Relaxed structures: amorphous SiO2/HfO2 with an oxide layer of 75% Ho and 25% Y

Each slab has the added oxide between SiO2 below and HfO2 above. Learned potentials melted, quenched and relaxed it. DFT then relaxed only its middle, for up to 12 steps.

A slab (Hf24Ho6O108Si24Y2), relaxed in r2SCAN:
164
Lattice="10.5 0 0 0 10.5 0 0 0 29" pbc="T T F"
O 7.549 8.555 5.064
O 9.002 6.321 5.245
O 10.416 8.448 5.2
O 5.518 10.246 5.408
O 6.22 2.295 5.595
Si 8.935 7.883 5.605
O 3.552 1.296 5.705
O 8.865 1.651 5.788
O 2.268 9.375 5.817
O 0.997 1.225 5.934
O 2.024 6.709 5.857
O 0.493 4.634 6.003
Si 5.123 1.172 6.085
O 8.237 4.099 6.055
Si 1.264 8.144 6.104
Si 6.49 9.203 6.142
Si 2.34 0.419 6.339
Si 7.66 2.62 6.307
Si 9.44 5.14 6.273
Si 1.809 5.321 6.724
Si 10.136 1.412 6.758
O 3.163 4.462 7.026
O 5.609 8.139 6.998
O 8.773 8.165 7.213
O 7.305 10.165 7.191
O 9.89 0.076 7.637
O 5.156 1.197 7.723
O 0.75 8.021 7.653
O 10.246 2.674 7.787
O 9.471 5.821 7.751
O 2.434 0.303 7.949
O 7.465 2.416 7.911
Si 8.641 9.618 7.915
O 1.423 5.681 8.277
O 5.323 3.706 8.423
Si 4.047 4.688 8.418
O 4.529 6.225 8.429
Si 0.167 6.698 8.449
Si 5.025 7.752 8.474
Si 6.013 2.256 8.62
O 3.753 8.69 8.89
Si 2.921 10.009 9.239
Si 10.478 2.665 9.416
O 8.321 9.536 9.481
O 6.216 7.895 9.582
O 3.195 4.367 9.766
O 10.153 7.117 9.911
O 1.531 2.224 9.992
O 0.29 4.196 10.004
O 3.939 0.407 10.078
O 1.665 9.54 10.131
O 6.042 1.833 10.187
O 9.476 1.847 10.329
Si 7.218 8.841 10.441
Si 1.847 3.793 10.479
Si 5.222 0.667 10.989
O 2.459 7.14 11.195
O 6.28 9.935 11.205
Si 9.702 7.443 11.432
Si 1.839 8.586 11.444
O 8.167 8.017 11.479
O 2.035 4.023 12.048
O 0.296 8.5 12.041
Ho 10.366 1.949 12.268
O 4.521 1.042 12.415
O 9.792 6.143 12.398
O 2.87 9.379 12.42
Ho 3.219 5.807 12.6
Si 3.201 0.321 13.099
O 9.17 3.551 13.08
O 1.764 1.099 13.167
Si 8.983 5.13 13.386
O 7.427 5.584 13.372
O 9.447 0.902 13.958
O 4.99 6.279 14.097
O 2.217 6.653 14.158
Si 6.58 6.316 14.583
O 3.611 10.457 14.607
O 9.565 5.214 14.905
O 7.178 7.795 14.927
Ho 0.754 0.227 15.059
Ho 8.1 9.784 15.233
Y 8.84 2.816 15.338
Y 0.423 6.886 15.334
O 10.025 8.941 15.348
O 7.201 1.398 15.743
O 6.638 5.263 15.857
Ho 3.678 6.727 15.853
O 2.067 8.509 16.333
O 10.321 1.706 16.358
O 4.855 8.476 16.369
Hf 3.581 9.969 16.509
O 2.256 1.027 16.578
O 1.9 5.597 16.571
O 8.063 3.323 17.525
O 7.767 10.078 17.553
Hf 6.796 1.529 17.659
O 5.092 0.209 17.828
Hf 6.69 4.965 17.837
O 4.977 6.31 17.836
O 5.456 3.185 17.936
O 7.669 6.745 17.942
O 10.364 6.851 17.855
Ho 6.356 8.419 17.983
Hf 1.043 1.521 18.06
O 10.492 10.233 18.06
O 0.351 3.441 18.22
Hf 1.076 8.518 18.221
Hf 1.25 5.273 18.378
O 2.651 9.735 18.527
O 2.24 7.09 19.046
O 2.864 1.749 19.236
O 2.927 4.701 19.279
O 8.014 1.519 19.356
Hf 4.249 3.213 19.548
Hf 9.189 3.285 19.462
Hf 8.977 6.785 19.508
Hf 9.026 10.221 19.492
Hf 4.074 0.017 19.611
O 7.986 4.908 19.567
Hf 4.056 6.538 19.578
O 4.952 8.507 19.831
O 7.914 8.56 19.754
O 10.476 1.504 19.986
O 10.446 5.169 20.036
O 10.477 8.511 19.997
O 5.345 1.532 20.103
O 5.345 4.981 20.061
O 4.059 3.277 21.677
O 9.311 3.28 21.667
O 4.06 6.774 21.676
O 9.311 6.773 21.666
O 4.064 10.274 21.674
O 9.314 10.272 21.666
O 1.339 3.268 21.868
O 6.586 3.273 21.871
O 1.339 6.768 21.87
O 6.588 6.771 21.872
O 1.341 10.269 21.865
O 6.588 10.271 21.867
Hf 0.229 1.518 22.15
Hf 5.476 1.521 22.16
Hf 0.225 5.019 22.153
Hf 5.474 5.023 22.162
Hf 0.228 8.518 22.151
Hf 5.477 8.522 22.16
Hf 2.809 3.268 23.261
Hf 8.063 3.272 23.254
Hf 2.811 6.768 23.261
Hf 8.065 6.77 23.255
Hf 2.811 10.268 23.258
Hf 8.065 10.27 23.252
O 4.107 1.521 23.632
O 9.358 1.524 23.62
O 4.104 5.023 23.635
O 9.357 5.024 23.628
O 4.106 8.521 23.631
O 9.359 8.52 23.623
O 1.664 1.516 23.682
O 6.919 1.521 23.681
O 1.663 5.016 23.683
O 6.917 5.021 23.685
O 1.664 8.52 23.682
O 6.918 8.523 23.683

A slab (Hf24Ho6O108Si24Y2), relaxed in r2SCAN:
164
Lattice="10.5 0 0 0 10.5 0 0 0 29" pbc="T T F"
O 5.884 4.93 5.134
O 6.747 2.186 5.22
O 7.482 9.965 5.286
O 4.007 6.961 5.418
O 6.456 7.503 5.432
O 4.28 2.982 5.583
O 2.08 8.963 5.626
O 2.395 1.121 5.702
Si 5.82 3.424 5.79
O 1.711 3.65 5.786
O 1.597 6.34 5.755
Si 5.43 6.338 5.861
Si 7.099 0.85 6.086
Si 2.645 7.499 6.108
O 8.898 7.745 6.144
Si 7.484 8.54 6.098
Si 2.865 2.581 6.223
O 9.919 5.189 6.205
Si 1.023 4.974 6.397
Si 1.762 10.338 6.457
O 0.201 0.15 6.786
O 5.765 0.5 6.986
Si 9.241 6.435 7.035
O 8.332 1.097 7.106
O 6.34 3.605 7.33
O 5.428 6.012 7.476
O 7.07 8.876 7.646
O 7.943 5.783 7.726
O 2.886 7.628 7.712
O 3.097 2.569 7.822
Si 9.657 0.679 7.916
O 2.472 10.2 7.9
O 1.308 4.886 7.999
Si 6.574 5.019 8.113
O 10.321 6.966 8.156
Si 6.027 9.979 8.236
Si 3.154 8.936 8.634
O 10.076 2.051 8.711
O 4.735 9.194 8.764
Si 0.335 5.637 9.045
O 9.493 10.01 8.995
Si 3.374 2.849 9.366
O 6.616 0.295 9.523
O 9.71 4.531 9.524
O 3.481 4.488 9.707
O 6.298 4.948 9.692
O 4.948 2.681 9.927
Si 9.568 2.96 9.962
O 2.537 8.636 10.104
O 2.425 1.95 10.248
O 7.994 2.543 10.171
Si 4.979 4.275 10.348
O 1.083 6.119 10.363
Si 9.417 9.607 10.548
Si 7.27 1.183 10.706
O 8.997 8.118 10.764
O 0.453 9.765 11.224
O 8.48 0.218 11.336
O 10.341 2.676 11.369
Si 1.798 8.804 11.515
O 6.028 7.284 11.797
Y 1.541 1.232 11.935
O 6.274 1.587 11.935
O 4.946 4.74 11.906
Si 0.855 5.984 11.953
O 9.828 5.743 12.424
Ho 8.114 7.248 12.443
O 1.47 7.46 12.402
O 1.635 4.745 12.641
O 2.6 9.672 12.596
Si 5.511 6.103 12.714
Ho 10.199 3.639 13.441
O 2.727 2.107 13.537
Si 6.413 2.167 13.452
O 7.993 2.707 13.579
O 6.848 5.727 13.586
O 4.255 6.368 13.718
Y 3.312 4.242 13.956
O 8.082 8.746 14.031
O 0.119 1.353 14.127
O 5.487 3.308 14.135
O 6.327 0.858 14.45
Ho 3.136 8.2 14.423
Ho 8.553 0.687 14.697
O 9.554 4.843 15.117
Hf 1.848 1.508 15.205
O 1.446 3.652 15.246
Ho 7.391 4.387 15.229
O 1.949 6.537 15.221
O 2.844 10.27 15.325
O 5.198 8.735 15.536
Hf 7.132 8.244 15.668
Ho 4.816 0.39 16.056
Hf 0.675 5.419 16.128
O 8.181 2.313 16.172
O 7.654 6.433 16.175
O 3.502 2.261 16.365
O 8.192 9.845 16.418
O 6.793 4.428 17.437
O 10.14 6.604 17.503
O 1.211 1.276 17.566
O 6.366 0.937 17.81
O 1.478 4.49 17.848
O 1.698 8.471 17.752
Hf 7.676 2.742 18.016
Hf 2.503 2.78 18.015
O 7.118 8.109 17.999
Hf 8.034 5.953 18.168
O 3.9 10.37 18.26
Hf 7.952 10.034 18.36
O 9.115 4.122 18.455
Si 2.854 9.158 18.63
O 9.009 1.283 18.768
O 3.852 7.951 19.082
Hf 0.314 7.701 19.157
O 9.7 9.434 19.189
Hf 0.328 0.794 19.33
O 3.888 2.541 19.339
Hf 5.243 1.181 19.535
Hf 0.223 4.684 19.516
Hf 5.731 7.882 19.502
O 1.134 2.681 19.812
O 6.697 6.209 19.778
O 9.39 6.304 19.772
O 6.717 2.474 19.88
O 1.493 6.224 19.926
O 1.814 9.746 19.853
O 6.537 9.758 19.905
O 0.285 0.935 21.559
O 5.536 0.932 21.561
O 0.281 4.422 21.569
O 5.532 4.422 21.563
O 0.283 7.921 21.558
O 5.534 7.922 21.556
O 2.81 0.925 21.75
O 2.806 7.919 21.747
O 8.06 0.928 21.757
O 2.806 4.421 21.763
O 8.057 4.425 21.766
O 8.057 7.927 21.754
Hf 1.69 2.672 22.049
Hf 1.689 6.169 22.048
Hf 6.942 6.175 22.046
Hf 1.694 9.673 22.036
Hf 6.944 9.677 22.044
Hf 6.941 2.676 22.051
Hf 4.276 0.922 23.14
Hf 9.529 0.926 23.144
Hf 4.277 4.42 23.146
Hf 4.274 7.92 23.136
Hf 9.526 7.925 23.141
Hf 9.525 4.424 23.152
O 0.318 2.672 23.523
O 5.565 2.674 23.52
O 0.316 6.177 23.52
O 5.565 6.174 23.512
O 0.317 9.677 23.503
O 5.565 9.673 23.508
O 3.126 2.668 23.575
O 8.378 2.675 23.579
O 3.127 6.175 23.572
O 8.376 6.18 23.574
O 3.127 9.67 23.561
O 8.378 9.676 23.572

A slab (Hf24Ho6O108Si24Y2), relaxed in r2SCAN:
164
Lattice="10.5 0 0 0 10.5 0 0 0 29" pbc="T T F"
O 0.84 8.941 5.165
O 9.098 7.178 5.407
O 3.725 9.862 5.428
O 5.346 7.885 5.484
O 6.382 10.398 5.619
O 1.665 0.791 5.731
O 8.989 4.465 5.669
O 8.192 1.866 5.824
O 2.261 3.598 5.896
O 4.191 5.452 5.86
O 6.791 5.821 5.885
Si 9.937 8.491 5.944
Si 2.143 9.735 5.869
O 8.937 9.77 6.033
Si 5.168 9.394 6.051
Si 8.383 5.905 6.154
Si 7.77 0.373 6.332
Si 5.375 6.476 6.282
Si 1.586 2.216 6.494
Si 9.028 3.075 6.521
O 0.037 2.566 6.7
Si 2.922 4.879 6.688
O 1.899 6.135 6.927
O 2.336 8.826 7.23
O 10.449 7.977 7.398
Si 1.474 7.513 7.706
O 5.347 9.317 7.68
O 8.534 5.994 7.779
O 7.542 0.557 7.928
O 2.355 1.893 7.88
O 5.153 6.781 7.879
O 8.458 3.424 8.019
O 3.437 4.273 8.119
Si 5.214 8.133 8.795
Si 2.932 2.97 8.934
Si 8.52 4.809 8.889
O 1.788 7.285 9.274
O 10.048 4.78 9.518
Si 7.526 0.584 9.567
O 4.206 2.267 9.642
O 3.936 8.65 9.707
O 6.257 7.436 9.849
O 6.927 2.119 9.877
O 1.763 3.328 9.977
O 9.106 0.298 10.099
O 5.356 4.456 10.161
O 7.626 5.281 10.162
O 1.17 9.612 10.19
Si 2.352 8.463 10.266
O 6.534 10.049 10.27
Si 5.55 2.824 10.361
Si 6.128 5.874 10.518
Si 0.551 4.184 10.624
Si 10.288 10.069 10.989
O 10.115 3.234 11.595
O 1.211 5.231 11.655
O 5.34 6.416 11.825
O 2.679 8.032 11.767
Y 5.626 8.839 11.846
O 9.717 8.774 11.798
O 5.454 2.486 11.932
O 0.383 0.659 12.072
Ho 3.102 6.104 12.462
Si 10.402 2.064 12.725
O 7.316 8.382 12.978
Si 8.896 8.287 13.155
O 4.642 9.958 13.393
Si 5.254 2.864 13.463
O 4.6 4.395 13.493
O 9.099 1.872 13.593
O 1.048 2.807 13.647
O 9.161 6.708 13.623
Ho 10.499 4.947 13.665
O 1.629 6.212 14.028
O 4 2.001 14.079
O 6.487 2.755 14.423
O 9.41 9.148 14.414
Si 4.196 0.403 14.567
O 4 6.607 14.638
Si 4.731 5.201 14.915
O 2.683 0.269 15.146
O 8.927 4.503 15.239
Ho 0.738 9.791 15.191
Y 8.339 2.475 15.446
Ho 2.117 2.55 15.48
O 6.165 5.287 15.591
Ho 8.077 6.337 15.578
O 5.243 0.507 15.818
O 1.006 4.59 15.935
Hf 2.263 6.254 15.892
O 0.261 1.225 16.018
O 3.744 4.401 15.987
O 1.021 7.854 16.109
O 6.878 2.62 17.495
O 9.396 6.33 17.474
O 3.963 6.739 17.513
Hf 5.65 0.898 17.686
O 9.464 2.758 17.663
Ho 5.452 4.453 17.701
O 6.795 9.589 17.739
O 9.534 9.735 17.674
O 1.544 2.771 17.763
O 6.712 6.482 17.762
O 1.479 9.791 17.782
Hf 0.176 4.479 17.888
O 1.437 6.182 17.913
Hf 0.211 1.012 18.021
Hf 0.18 8.011 18.003
O 4.267 2.273 18.17
Hf 5.39 8.088 18.262
O 4.322 9.941 18.265
Hf 8.055 2.771 19.228
Hf 2.791 2.913 19.331
O 3.943 4.61 19.284
Hf 8.065 6.247 19.25
Hf 2.881 6.286 19.308
Hf 2.711 9.643 19.34
Hf 8.134 9.749 19.255
O 9.221 4.557 19.373
O 9.259 1.017 19.496
O 9.203 7.96 19.485
O 6.721 4.453 19.65
O 1.727 1.016 19.713
O 6.693 0.998 19.66
O 1.406 4.465 19.73
O 1.424 8.017 19.706
O 3.987 7.957 19.743
O 6.69 8.018 19.81
O 2.615 2.748 21.413
O 7.863 2.759 21.404
O 7.867 6.245 21.404
O 2.617 6.254 21.411
O 7.861 9.747 21.404
O 2.613 9.75 21.412
O 0.089 2.752 21.599
O 5.337 2.752 21.599
O 0.092 6.253 21.604
O 5.34 6.251 21.597
O 0.087 9.752 21.598
O 5.336 9.752 21.6
Hf 1.206 1.002 21.895
Hf 6.453 1.002 21.887
Hf 1.209 4.502 21.895
Hf 6.46 4.502 21.89
Hf 1.208 8.003 21.897
Hf 6.455 8.002 21.887
Hf 3.874 2.75 22.995
Hf 9.121 2.751 22.988
Hf 3.877 6.25 22.993
Hf 9.121 6.249 22.99
Hf 3.871 9.75 22.995
Hf 9.12 9.75 22.988
O 2.58 1 23.366
O 5.023 1.001 23.419
O 7.83 1.003 23.352
O 10.27 1.001 23.416
O 2.585 4.503 23.365
O 5.027 4.501 23.417
O 7.833 4.503 23.365
O 10.274 4.5 23.419
O 2.583 8.003 23.368
O 5.025 8 23.416
O 7.831 7.999 23.356
O 10.272 8.003 23.42

A slab (Hf24Ho6O108Si24Y2), relaxed in r2SCAN:
164
Lattice="10.5 0 0 0 10.5 0 0 0 29" pbc="T T F"
O 9.739 0.756 5.28
O 1.187 9.284 5.41
O 9.006 8.667 5.608
O 8.738 3.546 5.707
O 8.251 6.157 5.691
Si 10.173 9.781 5.866
O 3.973 8.956 6.009
O 6.047 0.08 6.125
O 2.245 6.961 6.067
Si 9.345 2.083 6.191
O 5.645 2.652 6.216
O 3.972 4.904 6.216
O 6.487 8.022 6.278
Si 2.411 8.58 6.281
Si 8.047 7.609 6.405
Si 8.325 4.835 6.628
O 3.032 2.526 6.734
Si 5.438 9.182 6.684
Si 4.377 3.445 6.848
Si 6.451 1.424 6.928
O 0.265 2.458 6.857
Si 2.793 5.747 6.995
O 8.058 1.578 7.051
Si 1.647 2.975 7.489
O 1.712 4.614 7.467
O 6.914 4.845 7.475
O 10.213 9.863 7.487
O 9.506 5.06 7.741
O 2.159 9.079 7.817
O 8.411 7.379 8.014
O 3.34 6.514 8.307
O 5.422 9.258 8.327
O 4.755 3.789 8.408
O 0.404 7.352 8.411
Si 0.667 8.96 8.431
O 5.941 1.275 8.461
Si 9.608 6.411 8.639
O 1.731 2.239 8.918
Si 6.05 4.673 8.856
Si 5.559 10.438 9.423
O 5.221 5.805 9.714
Si 3.595 5.929 9.812
O 0.487 9.645 9.871
O 4.216 0.455 10.144
O 7.174 4.476 10.054
O 2.834 4.477 10.153
O 9.651 6.057 10.175
Si 1.897 3.136 10.294
O 6.483 9.689 10.604
O 0.389 3.69 10.68
O 3.129 6.965 10.916
Si 10.145 4.99 11.268
O 7.224 7.021 11.285
Si 10.328 9.804 11.311
O 2.485 2.088 11.372
Si 7.19 5.365 11.474
O 8.865 9.042 11.475
Si 3.756 1.05 11.592
Si 7.255 8.64 11.617
O 10.058 0.849 11.77
O 8.71 4.792 12.096
O 4.925 1.958 12.285
O 0.537 5.714 12.39
O 0.67 8.918 12.363
O 6.111 4.934 12.549
O 3.527 10.335 12.636
Ho 2.071 7.245 12.655
O 7.024 8.877 13.228
Si 9.86 1.488 13.287
O 8.3 1.835 13.629
Ho 4.773 3.704 13.621
O 0.231 2.785 13.729
Ho 9.425 8.678 13.821
O 3.116 5.647 13.887
Y 4.919 0.555 14.156
Ho 9.78 5.126 14.21
O 10.338 0.303 14.29
O 8.419 6.72 14.523
O 3.405 2.006 14.636
O 0.594 7.285 14.56
O 6.138 2.475 14.817
Si 7.732 2.403 15.079
Y 1.471 1.623 15.278
Si 3.016 5.287 15.442
O 8.462 3.832 15.454
Ho 6.88 7.942 15.532
O 1.78 4.266 15.815
O 4.564 4.855 15.806
O 8.654 9.07 15.811
O 5.267 9.65 15.842
O 1.674 9.745 16.033
O 7.996 1.291 16.265
Hf 1.155 7.843 16.298
O 2.666 6.476 16.563
O 10.478 6.287 17.313
O 6.735 6.423 17.283
Hf 8.796 10.34 17.347
O 0.097 0.959 17.502
O 3.279 0.948 17.638
Ho 8.578 4.898 17.569
O 6.771 3.64 17.702
O 10.397 3.617 17.707
Hf 5.225 4.861 17.769
O 3.282 8.81 17.821
O 10.49 8.858 17.78
O 6.92 9.19 17.78
Hf 4.931 10.031 17.771
O 3.373 3.918 17.927
Hf 1.478 4.819 17.884
Hf 1.665 10.25 18.134
O 5.358 1.174 18.946
O 8.506 1.136 19.035
O 4.949 6.377 19.088
Hf 6.922 7.67 19.137
Hf 10.319 2.276 19.205
Hf 3.416 2.351 19.205
O 1.664 6.409 19.218
O 8.555 6.395 19.218
Hf 6.935 2.398 19.291
Hf 3.337 7.541 19.347
Hf 10.233 7.498 19.269
O 1.627 1.22 19.549
O 5.116 8.899 19.647
O 5.148 3.65 19.709
O 8.64 3.635 19.685
O 1.568 3.692 19.67
O 8.652 8.851 19.695
O 1.625 8.929 19.76
O 3.38 2.506 21.35
O 10.355 2.505 21.347
O 3.39 7.758 21.343
O 6.88 7.755 21.348
O 10.37 7.756 21.345
O 6.868 2.503 21.353
O 3.378 5.032 21.546
O 10.372 5.031 21.545
O 3.375 10.285 21.536
O 6.874 10.285 21.545
O 10.371 10.284 21.538
O 6.874 5.034 21.551
Hf 1.622 3.925 21.83
Hf 5.125 3.92 21.839
Hf 8.62 3.919 21.836
Hf 1.624 9.174 21.823
Hf 5.126 9.17 21.827
Hf 8.621 9.17 21.829
Hf 3.372 1.256 22.931
Hf 6.87 1.257 22.938
Hf 10.367 1.257 22.93
Hf 3.38 6.511 22.931
Hf 6.878 6.51 22.938
Hf 10.376 6.508 22.931
O 1.621 0.116 23.348
O 1.614 2.555 23.297
O 5.119 2.553 23.316
O 8.613 2.554 23.314
O 1.631 7.809 23.294
O 5.13 7.807 23.306
O 8.626 7.806 23.308
O 5.117 0.11 23.354
O 8.622 0.111 23.356
O 1.627 5.369 23.354
O 5.125 5.365 23.362
O 8.629 5.363 23.36

A slab (Hf24Ho6O108Si24Y2), relaxed in r2SCAN:
164
Lattice="10.5 0 0 0 10.5 0 0 0 29" pbc="T T F"
O 0.157 7.94 5.232
O 8.508 2.124 5.265
O 2.84 7.321 5.315
O 8 7.351 5.275
O 0.565 1.267 5.419
O 2.162 9.77 5.429
O 5.884 2.443 5.504
O 5.411 6.386 5.48
O 3.276 1.653 5.635
O 7.429 4.682 5.633
O 9.048 9.944 5.63
Si 1.643 8.293 5.812
Si 9.534 1 5.897
Si 7.337 3.072 5.938
Si 9.2 8.319 5.881
Si 1.981 0.748 6.044
Si 6.974 6.236 5.951
Si 3.934 6.487 6.174
O 3.195 5.057 6.399
Si 4.66 1.943 6.454
O 4.979 0.571 7.27
O 1.437 8.235 7.409
O 9.583 1.3 7.501
O 7.467 2.858 7.546
O 4.41 3.12 7.543
O 9.196 7.953 7.484
O 7.012 6.582 7.552
O 4.149 7.168 7.616
O 1.915 0.639 7.69
Si 3.121 4.091 7.687
O 1.792 3.168 7.819
O 7.395 0.229 8.116
Si 8.22 1.629 8.304
Si 5.835 0.018 8.523
Si 8.152 7.243 8.513
O 1.162 5.965 8.731
Si 1.863 1.843 8.781
Si 1.57 7.602 8.865
O 5.329 9.035 8.983
O 3.378 4.839 9.072
O 8.925 5.923 9.054
Si 4.457 7.653 9.116
O 5.698 1.17 9.646
O 2.932 7.983 9.645
O 3.191 1.786 9.743
Si 10.364 6.193 9.677
O 8.406 2.125 9.813
O 7.8 8.19 9.762
O 0.72 1.846 9.915
O 0.283 7.792 9.898
O 5.068 6.44 10.045
Si 4.202 5.029 10.441
Si 4.59 1.941 10.546
O 4.925 3.552 10.726
O 10.226 5.452 11.114
Si 8.337 2.417 11.399
Si 7.818 8.303 11.399
Si 0.711 1.492 11.519
O 0.807 10.351 11.587
O 8.087 4.012 11.721
O 3.244 5.394 11.663
O 6.625 9.355 11.78
O 4.739 1.009 11.902
O 7.835 6.704 11.86
O 9.747 1.992 12.037
O 7.243 1.489 12.105
Si 8.808 5.408 12.107
O 9.173 8.886 12.062
Si 6.154 0.334 12.467
O 1.717 2.147 12.57
Y 1.431 5.805 12.633
Si 0.164 9.258 12.592
O 1.132 7.964 12.87
O 9.622 5.489 13.485
O 6.089 0.091 14.036
O 0.078 9.938 14.079
Ho 1.635 1.251 14.602
O 2.135 5.89 14.629
O 2.908 10.143 15.025
O 6.873 5.38 15.125
Ho 1.77 8.278 15.089
Y 8.839 5.553 15.61
O 2.78 2.755 15.749
Ho 4.93 5.793 15.684
O 3.89 7.758 15.734
Ho 5.008 9.748 15.68
Ho 9.017 9.819 15.803
O 10.397 3.899 15.918
O 10.197 7.877 15.92
Hf 1.767 4.584 16.078
O 7.052 8.683 16.075
O 0.116 1.079 16.18
O 3.484 4.861 17.072
O 5.243 1.263 17.448
O 8.38 1.138 17.502
Hf 10.159 2.466 17.529
O 1.36 6.171 17.466
O 5.4 6.543 17.648
Hf 3.648 2.742 17.67
O 5.478 3.781 17.665
O 8.48 3.759 17.676
O 8.638 6.505 17.663
O 1.587 8.93 17.675
O 5.136 9.106 17.842
O 1.549 3.358 17.925
O 8.854 9.073 17.863
Ho 3.422 7.634 17.993
Hf 10.411 7.652 18.035
Hf 6.97 7.85 17.98
Hf 6.902 2.437 18.135
O 3.158 1.001 18.825
O 10.493 0.981 19.048
Hf 5.181 5.15 19.244
Hf 5.013 10.475 19.238
Hf 1.625 4.958 19.279
Hf 8.648 5.105 19.295
Hf 1.612 10.242 19.272
Hf 8.655 10.446 19.299
O 3.359 6.155 19.52
O 10.428 6.23 19.516
O 6.935 6.254 19.533
O 6.828 1.023 19.571
O 3.537 3.634 19.618
O 10.299 3.718 19.695
O 6.977 9.021 19.665
O 6.923 3.706 19.76
O 10.439 8.973 19.754
O 3.383 9.092 19.753
O 1.658 4.874 21.377
O 5.155 4.881 21.375
O 8.656 4.875 21.372
O 1.659 10.123 21.376
O 5.156 10.13 21.373
O 8.653 10.126 21.374
O 1.655 2.345 21.569
O 8.656 2.348 21.569
O 5.155 2.353 21.567
O 1.655 7.595 21.57
O 5.155 7.603 21.574
O 8.656 7.598 21.564
Hf 3.405 3.466 21.858
Hf 6.906 3.467 21.856
Hf 10.407 3.462 21.859
Hf 3.404 8.715 21.86
Hf 6.906 8.717 21.857
Hf 10.406 8.712 21.856
Hf 1.655 0.876 22.961
Hf 5.155 0.88 22.957
Hf 8.654 0.877 22.959
Hf 1.655 6.126 22.962
Hf 5.155 6.129 22.962
Hf 8.655 6.128 22.956
O 3.406 4.834 23.333
O 6.906 4.834 23.33
O 10.405 4.832 23.33
O 3.407 10.084 23.334
O 6.906 10.085 23.332
O 10.404 10.082 23.327
O 3.405 2.025 23.385
O 6.904 2.027 23.382
O 10.405 2.024 23.388
O 3.403 7.275 23.389
O 6.908 7.277 23.384
O 10.403 7.275 23.385

A slab (Hf24Ho6O108Si24Y2), relaxed in r2SCAN:
164
Lattice="10.5 0 0 0 10.5 0 0 0 29" pbc="T T F"
O 2.934 7.616 5.015
O 2.021 5.082 5.168
O 2.283 10.496 5.383
O 10.009 3.853 5.534
O 4.697 5.555 5.573
Si 3.159 6.142 5.699
O 1.854 2.555 5.788
O 7.084 4.106 5.789
Si 2.674 8.983 5.897
Si 1.091 3.98 5.967
O 6.705 0.15 6.147
O 9.384 10.019 6.344
Si 2.622 1.268 6.367
O 4.266 1.364 6.354
Si 8.585 3.684 6.38
Si 6.032 5.204 6.463
O 4.204 9.258 6.474
O 8.49 2.088 6.724
O 6.965 6.523 6.716
O 1.292 8.655 6.728
Si 5.177 0.056 6.754
Si 8.154 0.487 6.875
O 9.471 7.399 6.947
Si 10.236 8.835 7.139
O 2.877 6.383 7.286
O 1.141 4.42 7.533
O 8.774 4.814 7.561
Si 8.352 6.4 7.579
O 2.164 1.002 7.927
O 5.543 4.683 7.937
Si 2.068 5.465 8.349
O 5.476 10.496 8.317
O 8.065 0.122 8.453
O 10.206 9.215 8.72
O 2.888 3.869 8.856
Si 2.524 2.277 9.065
O 8.506 6.759 9.13
O 6.417 2.231 9.287
Si 5.353 1.028 9.543
Si 5.717 5.314 9.531
Si 9.016 9.914 9.525
O 1.344 6.128 9.567
O 6.125 6.902 9.748
O 3.852 1.63 9.793
O 8.98 2.764 10.033
O 1.223 2.182 10.08
O 6.998 4.539 10.185
Si 7.4 2.997 10.325
Si 7.617 7.323 10.35
O 8.077 8.937 10.398
O 4.441 5.133 10.517
O 9.748 0.38 10.599
Si 10.214 1.951 10.712
O 5.87 0.257 10.858
Si 0.91 6.037 11.184
O 1.104 7.565 11.648
O 2.083 4.88 11.742
O 10.084 5.375 11.718
O 7.016 2.439 11.834
O 7.988 6.994 11.844
Si 3.72 5.208 11.997
Si 6.483 0.907 12.215
O 10.446 2.295 12.237
O 7.772 0.206 12.834
Ho 2.044 2.776 12.759
O 3.76 6.569 12.784
Y 9.217 8.997 12.784
O 4.087 3.877 12.907
O 5.232 0.894 13.241
Ho 2.262 7.961 13.398
O 5.452 8.688 13.416
O 3.035 9.999 13.362
Ho 8.945 5.872 13.568
O 10.305 0.026 13.798
O 6.492 5.931 13.9
Si 4.568 10.017 13.868
Ho 8.957 1.798 14.018
O 0.133 7.367 14.076
Si 6.406 7.555 14.187
O 7.956 8.024 14.236
O 9.564 3.885 14.307
O 1.529 2.554 14.734
Ho 5.505 4.032 14.71
O 6.932 2.371 14.909
Y 1.04 0.228 15.483
O 4.705 10.212 15.468
O 2.078 8.666 15.586
O 5.833 7.689 15.717
O 1.641 5.441 15.848
Hf 0.303 3.876 15.851
O 4.455 5.505 15.973
O 9.527 5.803 16.041
O 9.914 1.826 16.119
Hf 0.448 7.353 16.109
O 4.485 2.599 16.24
Hf 6.003 1.175 16.32
O 10.049 9.146 16.346
O 7.734 0.12 16.567
O 6.827 5.221 16.718
Si 5.702 6.4 16.681
Hf 3.033 5.395 17.43
Ho 3.437 9.181 17.363
O 1.893 3.58 17.606
Hf 8.466 9.117 17.608
O 2.025 0.496 17.654
O 1.946 7.18 17.682
Hf 8.824 1.874 17.816
O 9.72 3.833 17.751
O 4.73 0.46 17.866
O 6.941 2.256 17.881
Hf 8.483 5.639 17.878
O 4.692 6.944 17.895
O 7.203 7.397 17.897
Hf 3.653 2.162 18.056
O 9.746 7.321 18.154
O 4.429 4.091 18.545
O 9.471 0.081 18.592
O 6.945 9.642 19.215
Hf 0.855 0.39 19.434
Hf 0.846 3.793 19.38
Hf 0.909 7.095 19.445
O 1.041 9.008 19.412
O 2.302 5.465 19.477
Hf 5.833 7.774 19.457
O 7.542 4.916 19.556
O 3.845 8.741 19.578
O 2.165 2.125 19.695
O 9.99 2.195 19.733
O 10.162 5.432 19.848
O 4.771 1.978 19.875
Hf 5.808 3.973 20.084
Hf 6.083 0.467 20.511
O 5.133 6.093 20.56
O 7.093 2.347 20.742
O 7.607 7.387 20.88
O 2.064 0.112 21.187
O 5.591 8.804 21.188
O 10.075 0.087 21.31
O 1.699 3.968 21.312
O 1.918 7.228 21.327
Hf 3.276 1.976 21.449
Hf 8.881 1.833 21.601
O 4.324 3.794 21.601
Hf 3.218 5.588 21.626
Hf 8.914 5.656 21.566
O 9.961 7.446 21.564
Hf 3.507 9.012 21.635
O 9.57 3.751 21.805
O 4.502 0.436 21.873
O 7.574 0.249 21.969
Hf 8.577 8.955 21.972
O 7.005 5.168 22.346
Hf 6.132 7.032 22.425
O 4.136 7.179 22.687
Hf 0.882 0.185 22.899
Hf 0.707 3.8 23.006
Hf 0.821 7.338 23.025
O 2.095 2.017 23.112
O 10.091 1.835 23.293
O 2.087 5.443 23.335
O 10.111 5.626 23.346
O 2.176 9.064 23.265
O 7.407 8.159 23.377
O 10.148 9.096 23.45
